Relaxed structures: Fm-3m BaF2(111) on C2/m As2Te3(001)

7 cells of BaF2(111) on 4 of As2Te3(001), with [1-21] along [1-10]; the film is strained by +2.9% and −0.3% in the plane and −1.0% along its normal. The learned potential PET-MAD placed the film on the substrate, for up to three pairs of terminations. DFT then relaxed up to 6 Å on each side of the interface, with the rest of the substrate held and the rest of the film rigid, and the same atoms of each slab alone.

The interface (48 As, 42 Ba, 84 F and 72 Te atoms), relaxed in r2SCAN+rVV10:
246
Lattice="2.0108 7.3267 0 -14.0758 7.3267 0 0 0 64" pbc="T T F"
As -10.04 6.978 7
As -6.018 6.978 7
As -1.996 6.978 7
As -12.05 14.304 7
Te -4.019 2.103 7.848
Te 0.003 2.103 7.848
Te -10.051 9.429 7.848
Te -6.029 9.429 7.848
Te -8.029 5.908 8.438
Te -4.008 5.908 8.438
Te 0.014 5.908 8.438
Te -10.04 13.234 8.438
As -2.014 1.299 9.817
As -12.068 8.626 9.817
As -8.047 8.626 9.817
As -4.025 8.626 9.817
Te -6.032 3.805 10.913
Te -2.01 3.805 10.913
Te -12.064 11.132 10.913
Te -8.043 11.132 10.913
Te -0.002 0.297 11.569
Te -10.056 7.623 11.569
Te -6.034 7.623 11.569
Te -2.012 7.623 11.569
As -4.022 2.824 12.665
As 0 2.824 12.665
As -10.054 10.151 12.665
As -6.032 10.151 12.665
Te -8.043 5.442 14.125
Te -4.022 5.442 14.125
Te 0 5.442 14.125
Te -10.054 12.769 14.125
Te -2.011 1.92 14.597
Te -12.065 9.246 14.597
Te -8.043 9.246 14.597
Te -4.022 9.246 14.597
As -6.032 4.353 15.623
As -2.011 4.353 15.623
As -12.065 11.68 15.623
As -8.043 11.68 15.623
As 0 0.545 16.877
As -10.054 7.871 16.877
As -6.032 7.871 16.877
As -2.011 7.871 16.877
Te -4.022 2.978 17.903
Te 0 2.978 17.903
Te -10.054 10.305 17.903
Te -6.033 10.305 17.903
Te -12.065 6.782 18.375
Te -8.043 6.782 18.375
Te -4.022 6.782 18.375
Te 0 6.782 18.375
As -2.011 2.074 19.834
As -12.065 9.4 19.834
As -8.043 9.4 19.834
As -4.022 9.4 19.834
Te -6.032 4.606 20.92
Te -2.011 4.606 20.92
Te -12.065 11.932 20.92
Te -8.043 11.932 20.92
Te 0 1.101 21.57
Te -10.054 8.428 21.57
Te -6.032 8.428 21.57
Te -2.011 8.428 21.57
As -4.022 3.634 22.655
As 0 3.634 22.655
As -10.054 10.96 22.655
As -6.032 10.96 22.655
Te -8.043 6.252 24.115
Te -4.022 6.252 24.115
Te 0 6.252 24.115
Te -10.054 13.579 24.115
Te -2.011 2.729 24.587
Te -12.065 10.056 24.587
Te -8.043 10.056 24.587
Te -4.022 10.056 24.587
As -6.032 5.162 25.613
As -2.011 5.162 25.613
As -12.065 12.489 25.613
As -8.043 12.489 25.613
As 0 1.355 26.867
As -10.054 8.681 26.867
As -6.032 8.681 26.867
As -2.011 8.681 26.867
Te -4.022 3.788 27.893
Te 0 3.788 27.893
Te -10.054 11.114 27.893
Te -6.032 11.114 27.893
Te -12.065 7.592 28.365
Te -8.043 7.592 28.365
Te -4.022 7.591 28.365
Te 0 7.591 28.365
As -2.011 2.883 29.824
As -12.065 10.21 29.824
As -8.043 10.21 29.824
As -4.022 10.21 29.824
Te -10.056 5.383 30.95
Te -6.017 5.397 30.946
Te -1.995 5.392 30.971
Te -12.066 12.706 30.966
Te -0.011 1.874 31.53
Te -10.054 9.17 31.505
Te -6.013 9.214 31.558
Te -2 9.24 31.578
As 0.001 4.339 32.691
As -8.036 4.369 32.688
As -4.018 4.389 32.708
As -10.051 11.646 32.659
Te -12.121 7.012 33.896
Te -8.046 7.121 33.883
Te -3.937 7.133 34.032
Te 0.05 7.025 34.066
Te -12.039 10.782 34.592
Te -8.005 10.911 34.628
Te -2.01 3.557 34.666
Te -6.019 3.671 34.705
As -10.043 6.083 35.35
As -6.027 6.172 35.43
As -1.968 6.016 35.526
As -11.992 13.229 35.458
F 0.046 4.606 37.722
F -4.25 5.571 37.702
F -12.87 7.716 37.843
F -1.119 8.726 37.815
F -8.542 6.626 37.85
F -5.428 9.758 37.863
F -9.727 10.869 37.855
Ba -2.438 3.836 38.575
Ba -6.759 4.86 38.64
Ba 0.708 7.023 38.609
Ba -3.586 8.034 38.562
Ba -7.893 9.091 38.569
Ba -12.201 10.156 38.555
Ba -11.08 5.958 38.679
F -0.599 2.141 39.46
F -4.899 3.153 39.469
F -1.767 6.281 39.466
F -6.045 7.31 39.463
F -10.368 8.406 39.47
F -7.216 11.531 39.492
F -11.547 12.597 39.485
F -2.451 3.851 41.21
F -6.757 4.891 41.242
F 0.7 7.005 41.222
F -3.598 8.041 41.194
F -7.904 9.084 41.199
F -12.219 10.139 41.201
F -11.074 5.951 41.267
Ba -0.61 2.116 42.1
Ba -4.917 3.15 42.105
Ba -1.772 6.297 42.098
Ba -6.072 7.346 42.095
Ba -10.379 8.404 42.102
Ba -7.222 11.525 42.117
Ba -11.543 12.577 42.112
F 0.071 4.555 42.968
F -4.237 5.602 42.968
F -8.546 6.649 42.968
F -12.855 7.695 42.968
F -1.078 8.742 42.968
F -5.387 9.789 42.968
F -9.695 10.835 42.968
F -0.626 2.112 44.758
F -4.935 3.159 44.758
F -1.775 6.299 44.758
F -6.084 7.345 44.758
F -10.393 8.392 44.758
F -7.233 11.532 44.758
F -11.542 12.579 44.758
Ba 0.058 4.555 45.623
Ba -4.25 5.601 45.623
Ba -8.559 6.648 45.623
Ba -12.868 7.695 45.623
Ba -1.091 8.741 45.623
Ba -5.4 9.788 45.623
Ba -9.709 10.835 45.623
F -2.418 3.858 46.487
F -6.727 4.904 46.487
F -11.036 5.951 46.487
F 0.742 6.998 46.487
F -3.567 8.044 46.487
F -7.876 9.091 46.487
F -12.185 10.138 46.487
F 0.044 4.554 48.277
F -4.264 5.601 48.277
F -8.573 6.648 48.277
F -12.882 7.694 48.277
F -1.105 8.741 48.277
F -5.413 9.788 48.277
F -9.722 10.834 48.277
Ba -2.431 3.857 49.142
Ba -6.74 4.904 49.142
Ba -11.049 5.95 49.142
Ba 0.729 6.997 49.142
Ba -3.58 8.044 49.142
Ba -7.889 9.09 49.142
Ba -12.198 10.137 49.142
F -0.599 2.113 50.006
F -4.908 3.16 50.006
F -1.748 6.3 50.006
F -6.057 7.346 50.006
F -10.366 8.393 50.006
F -7.206 11.533 50.006
F -11.515 12.58 50.006
F -2.445 3.857 51.796
F -6.754 4.903 51.796
F -11.063 5.95 51.796
F 0.715 6.997 51.796
F -3.594 8.043 51.796
F -7.903 9.09 51.796
F -12.212 10.136 51.796
Ba -0.613 2.112 52.671
Ba -4.922 3.159 52.671
Ba -1.762 6.299 52.671
Ba -6.071 7.346 52.671
Ba -10.38 8.392 52.671
Ba -7.22 11.532 52.671
Ba -11.529 12.579 52.671
F 0.078 4.558 53.555
F -4.231 5.605 53.555
F -8.54 6.652 53.555
F -12.848 7.698 53.555
F -1.071 8.745 53.555
F -5.38 9.792 53.555
F -9.689 10.838 53.555
F -0.619 2.109 55.304
F -4.928 3.156 55.304
F -1.768 6.296 55.304
F -6.077 7.343 55.304
F -10.386 8.389 55.304
F -7.226 11.529 55.304
F -11.535 12.576 55.304
Ba 0.064 4.551 56.182
Ba -4.245 5.597 56.182
Ba -8.554 6.644 56.182
Ba -12.863 7.691 56.182
Ba -1.085 8.737 56.182
Ba -5.394 9.784 56.182
Ba -9.703 10.831 56.182
F -2.418 3.856 56.968
F -6.727 4.903 56.968
F -11.036 5.95 56.968
F 0.742 6.996 56.968
F -3.567 8.043 56.968
F -7.876 9.09 56.968
F -12.185 10.136 56.968

The strained slab of Fm-3m BaF2(111) alone (42 Ba and 84 F atoms), relaxed in r2SCAN+rVV10:
126
Lattice="2.0108 7.3267 0 -14.0758 7.3267 0 0 0 33.6" pbc="T T F"
F 0.051 4.551 7.216
F -4.257 5.599 7.216
F -8.567 6.646 7.216
F -12.876 7.692 7.215
F -1.099 8.738 7.214
F -5.408 9.785 7.214
F -9.717 10.83 7.216
Ba -2.437 3.853 8.001
Ba -6.748 4.9 8
Ba -11.057 5.947 8
Ba 0.721 6.992 8
Ba -3.588 8.039 8.001
Ba -7.896 9.086 8
Ba -12.204 10.133 8
F -0.602 2.107 8.88
F -4.91 3.155 8.879
F -1.749 6.297 8.879
F -6.059 7.345 8.879
F -10.368 8.39 8.88
F -7.206 11.531 8.878
F -11.514 12.578 8.877
F -2.446 3.856 10.627
F -6.754 4.904 10.628
F -11.063 5.949 10.627
F 0.715 6.995 10.627
F -3.594 8.043 10.627
F -7.904 9.09 10.627
F -12.213 10.137 10.626
Ba -0.612 2.112 11.511
Ba -4.92 3.159 11.511
Ba -1.762 6.299 11.511
Ba -6.071 7.347 11.511
Ba -10.379 8.393 11.511
Ba -7.219 11.533 11.511
Ba -11.528 12.578 11.511
F 0.078 4.557 12.386
F -4.231 5.604 12.386
F -8.54 6.65 12.386
F -12.849 7.697 12.386
F -1.071 8.744 12.386
F -5.38 9.79 12.386
F -9.689 10.837 12.386
F -0.619 2.114 14.176
F -4.928 3.16 14.176
F -1.768 6.3 14.176
F -6.077 7.347 14.176
F -10.386 8.394 14.176
F -7.226 11.534 14.176
F -11.535 12.58 14.176
Ba 0.065 4.556 15.041
Ba -4.244 5.603 15.041
Ba -8.553 6.65 15.041
Ba -12.862 7.696 15.041
Ba -1.084 8.743 15.041
Ba -5.393 9.79 15.041
Ba -9.702 10.836 15.041
F -2.412 3.859 15.905
F -6.721 4.906 15.905
F -11.029 5.953 15.905
F 0.748 6.999 15.905
F -3.561 8.046 15.905
F -7.87 9.092 15.905
F -12.178 10.139 15.905
F 0.051 4.556 17.695
F -4.258 5.603 17.695
F -8.567 6.649 17.695
F -12.876 7.696 17.695
F -1.098 8.742 17.695
F -5.407 9.789 17.695
F -9.716 10.836 17.695
Ba -2.425 3.859 18.56
Ba -6.734 4.905 18.56
Ba -11.042 5.952 18.56
Ba 0.735 6.999 18.56
Ba -3.574 8.045 18.56
Ba -7.883 9.092 18.56
Ba -12.191 10.139 18.56
F -0.592 2.115 19.424
F -4.901 3.161 19.424
F -1.741 6.301 19.424
F -6.05 7.348 19.424
F -10.359 8.395 19.424
F -7.199 11.535 19.424
F -11.508 12.581 19.424
F -2.439 3.858 21.214
F -6.747 4.905 21.214
F -11.056 5.951 21.214
F 0.721 6.998 21.214
F -3.588 8.045 21.214
F -7.896 9.091 21.214
F -12.205 10.138 21.214
Ba -0.607 2.114 22.089
Ba -4.916 3.16 22.089
Ba -1.756 6.301 22.089
Ba -6.065 7.347 22.089
Ba -10.373 8.394 22.089
Ba -7.214 11.534 22.089
Ba -11.523 12.581 22.089
F 0.085 4.56 22.973
F -4.224 5.607 22.973
F -8.533 6.653 22.973
F -12.842 7.7 22.973
F -1.064 8.747 22.973
F -5.373 9.793 22.973
F -9.682 10.84 22.973
F -0.612 2.111 24.722
F -4.921 3.158 24.722
F -1.761 6.298 24.722
F -6.07 7.344 24.722
F -10.379 8.391 24.722
F -7.219 11.531 24.722
F -11.528 12.578 24.722
Ba 0.07 4.552 25.6
Ba -4.239 5.599 25.6
Ba -8.548 6.645 25.6
Ba -12.857 7.692 25.6
Ba -1.079 8.739 25.6
Ba -5.388 9.785 25.6
Ba -9.697 10.832 25.6
F -2.412 3.858 26.386
F -6.72 4.905 26.386
F -11.029 5.951 26.386
F 0.748 6.998 26.386
F -3.561 8.044 26.386
F -7.87 9.091 26.386
F -12.178 10.138 26.386
